Relaxed surfaces of MgCd3Se4 (P-43m)

Miller indices refer to the conventional cell with roughly a = 6.1 Å. A slab's termination, or an adsorbate's site, needn't be the most stable one. Unless it was free, the lattice is the bulk crystal's, which may come from another functional.

A (110) slab (9 Cd, 3 Mg and 12 Se atoms), relaxed in r2SCAN with the first 8 atoms held:
24
Lattice="6.085 0 0 0 8.6055 0 0 0 25.1835" pbc="T T F"
Cd 3.042 2.151 11.539
Se 1.488 4.303 11.493
Cd 3.042 6.454 11.539
Se 1.488 0 11.586
Mg 0 0 13.691
Se 4.597 2.105 13.691
Cd 0 4.303 13.691
Se 4.597 6.501 13.691
Se 1.43 0 7.034
Se 1.339 4.303 7.143
Cd 2.638 2.164 7.748
Cd 2.638 6.442 7.748
Cd 0.079 0 9.293
Mg 0.021 4.303 9.331
Se 4.636 2.184 9.414
Se 4.636 6.421 9.414
Se 1.527 0 15.765
Cd 3.104 2.147 15.931
Se 1.529 4.303 15.862
Cd 3.104 6.459 15.931
Cd 5.671 0 17.512
Mg 5.71 4.303 17.521
Se 4.493 2.2 18.165
Se 4.493 6.406 18.165

A (100) slab (9 Cd, 3 Mg and 12 Se atoms), relaxed in r2SCAN:
24
Lattice="6.085 0 0 0 6.085 0 0 0 32.6349" pbc="T T F"
Cd 3.042 0 8.507
Se 4.813 1.68 8.694
Se 1.272 4.405 8.694
Mg 0 0 10.238
Cd 3.042 3.042 10.198
Se 1.52 1.469 11.722
Se 4.565 4.616 11.722
Cd 0 3.042 13.229
Cd 3.042 0 13.321
Se 4.614 1.506 14.829
Se 1.471 4.579 14.829
Mg 0 0 16.317
Cd 3.042 3.042 16.317
Se 1.506 1.471 17.806
Se 4.579 4.614 17.806
Cd 0 3.042 19.314
Cd 3.042 0 19.406
Se 4.616 1.52 20.913
Se 1.469 4.565 20.913
Mg 0 0 22.397
Cd 3.042 3.042 22.437
Se 1.68 1.272 23.941
Se 4.405 4.813 23.941
Cd 0 3.042 24.128

A (210) slab (12 Cd, 4 Mg and 16 Se atoms), relaxed in r2SCAN with the first 14 atoms held:
32
Lattice="6.085 0 0 0 13.6064 0 0 0 26.6258" pbc="T T F"
Cd 3.042 4.082 11.272
Mg 0 10.885 11.272
Se 4.597 12.882 11.937
Se 1.488 6.108 11.997
Cd 0 1.361 12.633
Cd 3.042 8.164 12.633
Se 4.597 3.446 13.328
Se 1.488 10.22 13.269
Mg 0 5.443 13.993
Cd 3.042 12.246 13.993
Se 1.488 0.666 14.718
Se 4.597 7.439 14.659
Cd 3.042 2.721 15.354
Cd 0 9.525 15.354
Se 4.317 0.952 7.8
Cd 6.021 12.892 8.396
Mg 5.559 2.759 9.093
Se 4.349 4.907 9.115
Se 1.614 11.333 9.258
Cd 2.973 13.505 9.915
Cd 5.603 6.777 10.399
Se 1.452 2.039 10.516
Se 4.442 9.041 10.553
Se 1.331 4.625 16.038
Se 4.558 11.624 16.084
Cd 2.578 6.839 16.203
Mg 6.009 0.089 16.7
Se 4.753 2.223 17.383
Se 1.288 8.668 17.519
Cd 2.499 10.891 17.515
Cd 2.985 0.768 18.241
Se 1.198 12.782 18.796

A (331) slab (24 Cd, 8 Mg and 32 Se atoms), relaxed in r2SCAN with the first 27 atoms held:
64
Lattice="8.6055 0 0 4.3027 18.7552 0 0 0 24.554" pbc="T T F"
Se 2.198 3.487 10.043
Se 6.407 3.487 10.043
Se 4.303 12.79 10.073
Mg 4.303 4.936 10.384
Cd 8.605 4.936 10.384
Cd 6.454 14.313 10.384
Cd 10.757 14.313 10.384
Se 2.198 9.41 11.439
Se 6.407 9.41 11.439
Se 8.605 18.734 11.378
Se 4.303 18.712 11.469
Cd 2.151 1.481 11.78
Cd 6.454 1.481 11.78
Mg 4.303 10.858 11.78
Cd 8.605 10.858 11.78
Se 4.303 5.901 12.774
Se 6.407 15.332 12.835
Se 10.804 15.332 12.835
Se 8.605 5.88 12.865
Cd 2.151 7.403 13.176
Cd 6.454 7.403 13.176
Mg 4.303 16.781 13.176
Cd 8.605 16.781 13.176
Se 2.105 2.5 14.231
Se 6.501 2.5 14.231
Se 4.303 11.824 14.17
Se 8.605 11.803 14.261
Se 8.605 0.826 7.069
Se 6.524 10.251 7.144
Se 10.687 10.251 7.144
Se 4.303 0.729 7.17
Cd 2.153 1.809 8.01
Cd 6.452 1.809 8.01
Cd 4.303 11.174 7.966
Mg 8.605 11.277 8.034
Se 8.605 6.731 8.543
Se 6.508 16.18 8.621
Se 10.703 16.18 8.621
Se 4.303 6.75 8.677
Cd 2.143 8.179 8.792
Cd 6.463 8.179 8.792
Cd 4.303 17.544 8.782
Mg 8.605 17.566 8.881
Se 8.605 12.805 10.08
Cd 4.303 3.992 14.594
Mg 8.605 3.956 14.582
Cd 6.461 13.36 14.59
Cd 10.75 13.36 14.59
Cd 2.137 0.255 15.376
Cd 6.469 0.255 15.376
Cd 4.303 9.614 15.38
Mg 8.605 9.611 15.366
Se 4.303 17.591 15.717
Se 2.109 8.327 15.836
Se 6.496 8.327 15.836
Se 8.605 17.669 15.852
Cd 2.15 5.901 16.809
Cd 6.455 5.901 16.809
Mg 8.605 15.319 16.817
Cd 4.303 15.199 16.858
Se 8.605 4.553 17.098
Se 4.303 4.589 17.212
Se 6.525 14.007 17.197
Se 10.686 14.007 17.197

A (110) slab (18 Cd, 6 Mg and 24 Se atoms), relaxed in r2SCAN:
48
Lattice="8.6055 0 0 0 12.17 0 0 0 27.3816" pbc="T T F"
Se 0 10.684 7.001
Se 4.303 10.754 7.145
Cd 2.143 9.59 7.811
Cd 6.462 9.59 7.811
Cd 0 0.19 9.107
Se 2.207 1.59 9.138
Se 6.398 1.59 9.138
Mg 4.303 0.139 9.221
Se 2.185 7.456 9.395
Se 6.42 7.456 9.395
Mg 4.303 6.23 10.001
Cd 0 6.233 10.078
Se 4.303 10.631 11.343
Cd 2.153 2.759 11.406
Cd 6.452 2.759 11.406
Se 0 10.659 11.376
Cd 2.136 9.129 11.62
Cd 6.469 9.129 11.62
Se 4.303 4.386 11.651
Se 0 4.36 11.797
Mg 0 12.035 13.539
Cd 4.303 12.035 13.575
Se 2.103 1.373 13.704
Se 6.502 1.373 13.704
Se 2.103 7.458 13.677
Se 6.502 7.458 13.677
Mg 0 5.95 13.843
Cd 4.303 5.95 13.807
Se 0 10.445 15.584
Se 4.303 10.471 15.731
Cd 2.136 3.044 15.762
Cd 6.469 3.044 15.762
Se 4.303 4.546 16.039
Se 0 4.574 16.005
Cd 2.153 8.844 15.975
Cd 6.452 8.844 15.975
Cd 0 0.148 17.304
Mg 4.303 0.145 17.38
Se 2.185 1.371 17.986
Se 6.42 1.371 17.986
Mg 4.303 6.224 18.16
Se 2.207 7.675 18.244
Se 6.398 7.675 18.244
Cd 0 6.275 18.275
Cd 2.143 3.505 19.57
Cd 6.462 3.505 19.57
Se 4.303 4.669 20.236
Se 0 4.599 20.381
